Relaxed structures: P-3m1 SrMg2Sb2(10-11) on R3c LiTaO3(11-20)

2 cells of SrMg2Sb2(10-11) on 2 of LiTaO3(11-20), with [11-2-3] along [1-100]; the film is strained by +2.6% and −4.9% in the plane and +0.6% along its normal. The learned potential PET-MAD placed the film on the substrate, for up to three pairs of terminations. DFT then relaxed up to 6 Å on each side of the interface, with the rest of the substrate held and the rest of the film rigid, and the same atoms of each slab alone.

The interface (32 Li, 28 Mg, 96 O, 28 Sb, 14 Sr and 32 Ta atoms), relaxed in r2SCAN+rVV10:
230
Lattice="-4.7931 7.4462 0 -6.1141 -7.4462 0 0 0 60.48" pbc="T T F"
O -9.448 1.001 7.856
O -3.995 1.001 7.856
O -7.884 -2.128 7.963
O -2.43 -2.128 7.963
O -5.991 -4.053 8.089
O -5.331 3.393 8.089
Li -8.278 -0.275 8.546
Li -2.824 -0.275 8.546
Li -3.486 -3.757 8.562
Li -2.825 3.689 8.562
Ta -6.071 -5.874 8.77
Ta -5.411 1.573 8.77
Ta -6.32 -2.275 8.874
O -6.127 -0.313 8.917
O -0.673 -0.313 8.917
Ta -5.66 5.171 8.874
O -7.405 2.045 9.624
O -1.951 2.045 9.624
O -4.455 -2.614 9.799
O -3.794 4.832 9.799
O -5.363 -5.558 10.457
O -7.096 -2.736 10.505
O -4.702 1.888 10.457
O -6.435 4.71 10.505
O -8.664 -0.296 10.667
O -3.211 -0.296 10.667
Ta -8.25 1.63 11.248
Ta -2.797 1.63 11.248
Ta -8.801 -2.087 11.329
Ta -3.348 -2.087 11.329
Li -5.681 -3.799 11.413
Li -5.02 3.647 11.413
Li -10.732 0.107 11.481
Li -5.278 0.107 11.481
O -3.611 -4.04 11.964
O -2.951 3.407 11.964
O -5.047 -1.694 12.269
O -6.809 1.019 12.306
O -1.355 1.019 12.306
O -4.386 5.752 12.269
O -9.584 1.058 12.888
O -4.13 1.058 12.888
O -7.788 -1.761 12.984
O -2.334 -1.761 12.984
O -6.329 -4.015 13.248
O -5.669 3.431 13.248
Ta -6.311 -5.818 13.901
Li -8.477 -3.702 13.901
Ta -5.981 -2.094 13.901
Li -8.147 0.021 13.901
Li -2.694 0.021 13.901
Ta -5.65 1.629 13.901
Li -7.817 3.745 13.901
Ta -5.32 5.352 13.901
O -5.999 -0.292 14.555
O -0.545 -0.292 14.555
O -7.463 1.983 14.81
O -2.01 1.983 14.81
O -4.454 -2.692 14.896
O -3.794 4.754 14.896
O -5.397 -5.463 15.549
O -7.181 -2.692 15.463
O -4.737 1.983 15.549
O -6.521 4.754 15.463
O -8.726 -0.292 15.804
O -3.272 -0.292 15.804
Li -5.751 -3.702 16.458
Ta -8.707 -2.095 16.458
Ta -3.254 -2.095 16.458
Li -10.874 0.021 16.458
Li -5.42 0.021 16.458
Ta -8.377 1.629 16.458
Ta -2.924 1.629 16.458
Li -5.09 3.745 16.458
O -3.602 -4.015 17.111
O -2.942 3.431 17.111
O -5.067 -1.74 17.366
O -4.406 5.706 17.366
O -6.851 1.031 17.452
O -1.397 1.031 17.452
O -9.578 1.031 18.02
O -4.124 1.031 18.02
O -7.794 -1.74 18.105
O -2.34 -1.74 18.105
O -6.329 -4.015 18.361
O -5.669 3.431 18.361
Ta -6.311 -5.818 19.014
Li -8.477 -3.702 19.014
Ta -5.981 -2.094 19.014
Li -8.147 0.021 19.014
Li -2.694 0.021 19.014
Ta -5.65 1.629 19.014
Li -7.817 3.745 19.014
Ta -5.32 5.352 19.014
O -5.999 -0.292 19.667
O -0.545 -0.292 19.667
O -7.463 1.983 19.923
O -2.01 1.983 19.923
O -4.454 -2.692 20.008
O -3.794 4.754 20.008
O -7.181 -2.692 20.576
O -6.521 4.754 20.576
O -5.397 -5.463 20.662
O -4.737 1.983 20.662
O -8.726 -0.292 20.917
O -3.272 -0.292 20.917
Li -5.751 -3.702 21.57
Ta -8.707 -2.095 21.57
Ta -3.254 -2.095 21.57
Li -10.874 0.021 21.57
Li -5.42 0.021 21.57
Ta -8.377 1.629 21.57
Ta -2.924 1.629 21.57
Li -5.09 3.745 21.57
O -3.602 -4.015 22.224
O -2.942 3.431 22.224
O -5.042 -1.755 22.515
O -1.388 1.031 22.542
O -4.386 5.696 22.503
O -6.831 1.066 22.565
O -9.556 1.015 23.137
O -4.081 0.992 23.147
O -7.763 -1.759 23.21
O -2.305 -1.771 23.216
O -6.294 -4.009 23.507
O -5.577 3.42 23.53
Ta -6.29 -5.829 24.111
Li -8.454 -3.674 24.109
Li -8.139 -0.046 24.105
Li -2.59 0.023 24.086
Ta -5.583 1.601 24.12
Li -7.766 3.822 24.059
Ta -6.022 -2.095 24.2
Ta -5.336 5.363 24.179
O -6.08 -0.262 24.752
O -0.587 -0.275 24.75
O -4.278 -2.473 25.044
O -2.053 1.99 24.962
O -7.419 2.117 24.982
O -3.671 4.909 25.056
O -5.436 -5.529 25.76
O -7.091 -2.662 25.766
O -4.736 1.78 25.841
O -6.424 4.778 25.793
O -8.578 -0.223 26.096
Ta -8.346 1.696 26.516
O -2.662 -0.262 26.585
Ta -3.399 -2.17 26.717
Ta -8.887 -2.06 26.711
Ta -2.784 1.691 26.677
Li -5.769 0.186 26.753
Li -5.205 3.521 26.769
Li -6.087 -4.02 26.884
Li -0.571 -0.114 27.02
O -3.944 -3.976 27.233
O -3.222 3.526 27.199
O -4.851 -1.295 27.43
O -7.29 -5.586 27.57
O -7.025 1.315 27.72
O -4.23 5.921 27.687
Mg -7.515 -4.955 29.403
Mg -4.719 -1.041 29.351
Sb -7.23 -2.15 29.619
Sb -4.024 1.618 29.759
Sr -4.271 5.061 29.986
Sb -2.659 -2.705 30.077
Sr -7.248 1.358 30.093
Sb -5.584 -6.542 30.472
Mg -5.166 -3.8 31.113
Mg -2.091 -0.064 31.154
Mg -7.447 -1.78 32.54
Mg -4.321 1.953 32.606
Sb -6.879 0.964 33.383
Sb -3.853 4.687 33.381
Sr -7.087 4.364 33.633
Sr -10.131 0.62 33.717
Sb -5.54 -3.444 33.958
Sb -2.483 0.279 33.958
Mg -5.043 -0.707 34.755
Mg -1.986 3.016 34.755
Mg -7.216 1.29 36.216
Mg -4.159 5.013 36.216
Sb -9.776 0.305 37.01
Sb -6.719 4.028 37.01
Sr -5.173 -3.762 37.304
Sr -2.116 -0.039 37.304
Sb -5.364 -0.388 37.598
Sb -2.307 3.335 37.598
Mg -7.924 -1.374 38.394
Mg -4.867 2.349 38.394
Mg -10.097 0.623 39.856
Mg -7.04 4.346 39.856
Sb -4.807 -4.085 40.65
Sb -1.75 -0.362 40.65
Sr -8.054 -4.429 40.944
Sr -4.997 -0.706 40.944
Sb -8.246 -1.054 41.238
Sb -5.189 2.669 41.238
Mg -7.748 1.683 42.034
Mg -4.691 5.406 42.034
Mg -5.128 -3.767 43.495
Mg -2.071 -0.043 43.495
Sb -7.688 -4.751 44.29
Sb -4.631 -1.028 44.29
Sr -7.878 -1.372 44.583
Sr -4.821 2.351 44.583
Sb -8.07 2.002 44.878
Sb -5.013 5.725 44.878
Mg -5.836 -6.43 45.674
Mg -2.779 -2.707 45.674
Mg -8.009 -4.433 47.135
Mg -4.952 -0.71 47.135
Sb -7.512 -1.695 47.93
Sb -4.455 2.028 47.93
Sr -7.701 1.666 48.225
Sr -4.644 5.389 48.225
Sb -6.166 -6.128 48.524
Sb -3.109 -2.405 48.524
Mg -5.683 -3.369 49.325
Mg -2.626 0.354 49.325
Mg -7.897 -1.365 50.741
Mg -4.84 2.358 50.741
Sb -7.379 1.373 51.588
Sb -4.322 5.097 51.588
Sr -5.786 -6.464 51.817
Sr -2.729 -2.741 51.817
Sb -5.972 -3.073 52.201
Sb -2.915 0.65 52.201
Mg -5.488 -0.323 52.556
Mg -2.431 3.4 52.556

The strained slab of P-3m1 SrMg2Sb2(10-11) alone (28 Mg, 28 Sb and 14 Sr atoms), relaxed in r2SCAN+rVV10:
70
Lattice="-4.7931 7.4462 0 -6.1141 -7.4462 0 0 0 38.4" pbc="T T F"
Mg -7.54 -4.86 7.589
Mg -4.483 -1.137 7.591
Sb -7.053 -2.111 7.942
Sb -3.996 1.612 7.942
Sr -7.237 1.279 8.326
Sr -4.18 5.001 8.326
Sb -5.644 -6.558 8.553
Sb -2.586 -2.834 8.556
Mg -5.126 -3.821 9.403
Mg -2.068 -0.096 9.403
Mg -7.342 -1.814 10.817
Mg -4.285 1.909 10.817
Sb -6.859 0.944 11.62
Sb -3.801 4.667 11.62
Sr -10.117 0.597 11.918
Sr -7.061 4.32 11.917
Sb -5.514 -3.489 12.212
Sb -2.457 0.234 12.212
Mg -5.017 -0.752 13.008
Mg -1.96 2.971 13.008
Mg -7.19 1.245 14.47
Mg -4.133 4.968 14.47
Sb -9.749 0.26 15.264
Sb -6.692 3.983 15.264
Sr -5.147 -3.807 15.558
Sr -2.09 -0.084 15.558
Sb -5.338 -0.433 15.852
Sb -2.281 3.291 15.852
Mg -7.898 -1.419 16.648
Mg -4.841 2.304 16.648
Mg -10.071 0.578 18.11
Mg -7.014 4.301 18.11
Sb -4.78 -4.13 18.904
Sb -1.723 -0.406 18.904
Sr -4.971 -0.751 19.198
Sr -1.914 2.972 19.198
Sb -8.219 -1.099 19.492
Sb -5.162 2.624 19.492
Mg -7.722 1.638 20.288
Mg -4.665 5.361 20.288
Mg -5.102 -3.812 21.75
Mg -2.045 -0.088 21.75
Sb -7.661 -4.796 22.544
Sb -4.604 -1.073 22.544
Sr -7.852 -1.417 22.837
Sr -4.795 2.306 22.837
Sb -8.043 1.957 23.132
Sb -4.986 5.68 23.132
Mg -5.81 -6.475 23.928
Mg -2.753 -2.752 23.928
Mg -7.983 -4.478 25.389
Mg -4.926 -0.755 25.389
Sb -7.485 -1.74 26.184
Sb -4.428 1.983 26.184
Sr -7.674 1.621 26.479
Sr -4.617 5.344 26.479
Sb -6.14 -6.173 26.778
Sb -3.083 -2.449 26.778
Mg -5.657 -3.414 27.579
Mg -2.6 0.309 27.579
Mg -7.87 -1.41 28.995
Mg -4.813 2.313 28.995
Sb -7.353 1.329 29.842
Sb -4.295 5.052 29.842
Sr -5.759 -6.509 30.071
Sr -2.702 -2.786 30.071
Sb -5.945 -3.118 30.455
Sb -2.888 0.606 30.455
Mg -5.461 -0.368 30.811
Mg -2.404 3.355 30.811

The interface (32 Li, 28 Mg, 96 O, 28 Sb, 14 Sr and 32 Ta atoms), relaxed in r2SCAN+rVV10:
230
Lattice="-4.7931 7.4462 0 -6.1141 -7.4462 0 0 0 60.48" pbc="T T F"
O -4.386 -2.174 7.475
O -3.725 5.272 7.475
O -9.509 1.202 7.967
O -4.055 1.202 7.967
O -6.535 -3.993 8.189
O -5.874 3.453 8.189
Ta -5.689 -2.238 8.646
Ta -5.029 5.208 8.646
O -6.241 -0.312 8.782
O -0.787 -0.312 8.782
Ta -6.19 -5.823 8.853
Li -8.445 -3.738 8.925
Li -8.206 0.148 8.885
Li -2.752 0.148 8.885
Ta -5.529 1.623 8.853
Li -7.785 3.708 8.925
O -7.508 1.908 9.776
O -2.054 1.908 9.776
O -4.548 -2.78 10.018
O -3.887 4.666 10.018
O -7.269 -2.586 10.332
O -6.608 4.86 10.332
O -5.458 -5.52 10.543
O -4.797 1.926 10.543
O -8.823 -0.293 10.78
O -3.37 -0.293 10.78
Li -5.809 -3.626 11.4
Ta -8.673 -2.092 11.443
Ta -3.219 -2.092 11.443
Ta -8.343 1.626 11.437
Ta -2.889 1.626 11.437
Li -5.148 3.82 11.4
Li -10.758 0.046 11.62
Li -5.304 0.046 11.62
O -3.566 -4.036 12.09
O -2.906 3.411 12.09
O -5.083 -1.743 12.381
O -6.853 0.999 12.438
O -1.4 0.999 12.438
O -4.422 5.703 12.381
O -9.596 1.03 13.005
O -4.142 1.03 13.005
O -7.796 -1.743 13.095
O -2.342 -1.743 13.095
O -6.329 -4.015 13.361
O -5.669 3.431 13.361
Ta -6.311 -5.818 14.014
Li -8.477 -3.702 14.014
Ta -5.981 -2.094 14.014
Li -8.147 0.021 14.014
Li -2.694 0.021 14.014
Ta -5.65 1.629 14.014
Li -7.817 3.745 14.014
Ta -5.32 5.352 14.014
O -5.999 -0.292 14.667
O -0.545 -0.292 14.667
O -7.463 1.983 14.923
O -2.01 1.983 14.923
O -4.454 -2.692 15.008
O -3.794 4.754 15.008
O -7.181 -2.692 15.576
O -6.521 4.754 15.576
O -5.397 -5.463 15.662
O -4.737 1.983 15.662
O -8.726 -0.292 15.917
O -3.272 -0.292 15.917
Li -5.751 -3.702 16.57
Ta -8.707 -2.095 16.57
Ta -3.254 -2.095 16.57
Li -10.874 0.021 16.57
Li -5.42 0.021 16.57
Ta -8.377 1.629 16.57
Ta -2.924 1.629 16.57
Li -5.09 3.745 16.57
O -3.602 -4.015 17.224
O -2.942 3.431 17.224
O -5.067 -1.74 17.479
O -4.406 5.706 17.479
O -6.851 1.031 17.565
O -1.397 1.031 17.565
O -9.578 1.031 18.132
O -4.124 1.031 18.132
O -7.794 -1.74 18.218
O -2.34 -1.74 18.218
O -6.329 -4.015 18.473
O -5.669 3.431 18.473
Ta -6.311 -5.818 19.127
Li -8.477 -3.702 19.127
Ta -5.981 -2.094 19.127
Li -8.147 0.021 19.127
Li -2.694 0.021 19.127
Ta -5.65 1.629 19.127
Li -7.817 3.745 19.127
Ta -5.32 5.352 19.127
O -5.999 -0.292 19.78
O -0.545 -0.292 19.78
O -7.463 1.983 20.035
O -2.01 1.983 20.035
O -4.454 -2.692 20.121
O -3.794 4.754 20.121
O -7.181 -2.692 20.689
O -6.521 4.754 20.689
O -5.397 -5.463 20.774
O -4.737 1.983 20.774
O -8.726 -0.292 21.03
O -3.272 -0.292 21.03
Li -5.751 -3.702 21.683
Ta -8.707 -2.095 21.683
Ta -3.254 -2.095 21.683
Li -10.874 0.021 21.683
Li -5.42 0.021 21.683
Ta -8.377 1.629 21.683
Ta -2.924 1.629 21.683
Li -5.09 3.745 21.683
O -3.602 -4.015 22.336
O -2.942 3.431 22.336
O -5.066 -1.741 22.596
O -4.413 5.72 22.585
O -6.855 1.035 22.664
O -1.406 1.053 22.68
O -4.103 1.018 23.247
O -9.623 1.079 23.247
O -7.81 -1.772 23.353
O -2.356 -1.782 23.367
O -5.649 3.436 23.605
O -6.372 -3.986 23.686
Li -3.068 -3.705 24.133
Li -8.201 0.001 24.122
Ta -5.6 1.611 24.244
Li -2.498 3.546 24.203
Ta -5.331 5.361 24.199
Ta -6.391 -5.806 24.3
Ta -5.941 -2.091 24.258
Li -2.747 0.07 24.414
O -6.046 -0.269 24.859
O -0.611 -0.32 24.886
O -7.476 2.067 25.053
O -4.372 -2.588 25.166
O -2.03 1.924 25.231
O -3.768 4.762 25.184
O -4.765 1.893 25.901
O -5.471 -5.574 25.969
O -8.896 -0.274 25.971
O -6.28 4.758 25.985
O -6.905 -2.577 26.085
O -3.351 -0.315 26.34
Ta -8.631 -2.098 26.606
Ta -8.327 1.603 26.618
Li -6.143 -7.312 26.699
Li -5.405 0.222 26.728
Li -4.959 3.565 26.703
Ta -3.115 -2.233 26.78
Ta -2.848 1.503 27.108
Li -5.934 -4.07 27.246
O -3.803 -4.066 27.297
O -3.09 3.503 27.357
O -7.015 0.747 27.569
O -1.199 1.161 27.783
O -8.811 -1.505 28.31
O -2.813 -1.877 28.479
Mg -7.176 -0.36 29.212
Mg -3.248 4.005 29.343
Sb -4.121 0.977 29.631
Sb -6.776 -3.021 30.213
Sr -0.807 1.024 30.285
Sr -3.656 -2.612 30.535
Sb -8.499 1.472 30.773
Sb -5.233 5.176 30.823
Mg -5.854 2.455 31.41
Mg -8.83 -1.27 31.628
Mg -6.6 -3.322 33.006
Mg -3.592 0.445 33
Sb -1.045 1.392 33.749
Sb -4.062 -2.292 33.805
Sr -8.689 1.731 34.071
Sr -5.607 5.467 34.077
Sb -8.48 -1.631 34.368
Sb -5.423 2.092 34.368
Mg -5.92 -0.644 35.164
Mg -2.863 3.079 35.164
Mg -6.804 -6.365 36.626
Mg -3.747 -2.642 36.626
Sb -9.038 2.066 37.42
Sb -5.981 5.789 37.42
Sr -8.847 -1.313 37.713
Sr -5.79 2.411 37.713
Sb -5.599 -0.964 38.008
Sb -2.542 2.759 38.008
Mg -6.096 -3.701 38.804
Mg -3.039 0.022 38.804
Mg -8.716 1.748 40.265
Mg -5.659 5.471 40.265
Sb -9.214 -0.99 41.06
Sb -6.157 2.733 41.06
Sr -5.966 -0.646 41.353
Sr -2.909 3.077 41.353
Sb -5.775 -4.02 41.648
Sb -2.718 -0.297 41.648
Mg -6.272 -6.757 42.444
Mg -3.215 -3.034 42.444
Mg -8.892 -1.308 43.905
Mg -5.835 2.415 43.905
Sb -6.333 -0.323 44.7
Sb -3.276 3.4 44.7
Sr -6.142 -3.702 44.993
Sr -3.085 0.021 44.993
Sb -5.951 -7.077 45.288
Sb -2.894 -3.354 45.288
Mg -8.184 1.356 46.084
Mg -5.127 5.079 46.084
Mg -6.011 -0.641 47.545
Mg -2.954 3.082 47.545
Sb -6.509 -3.38 48.34
Sb -3.452 0.343 48.34
Sr -6.32 -6.74 48.635
Sr -3.263 -3.017 48.635
Sb -7.854 1.053 48.934
Sb -4.797 4.776 48.934
Mg -8.337 -1.705 49.735
Mg -5.28 2.018 49.735
Mg -6.123 -3.71 51.151
Mg -3.066 0.013 51.151
Sb -6.641 -6.448 51.997
Sb -3.584 -2.725 51.997
Sr -8.235 1.389 52.227
Sr -5.177 5.112 52.227
Sb -8.049 -2.002 52.611
Sb -4.992 1.721 52.611
Mg -5.476 -1.029 52.966
Mg -2.419 2.695 52.966
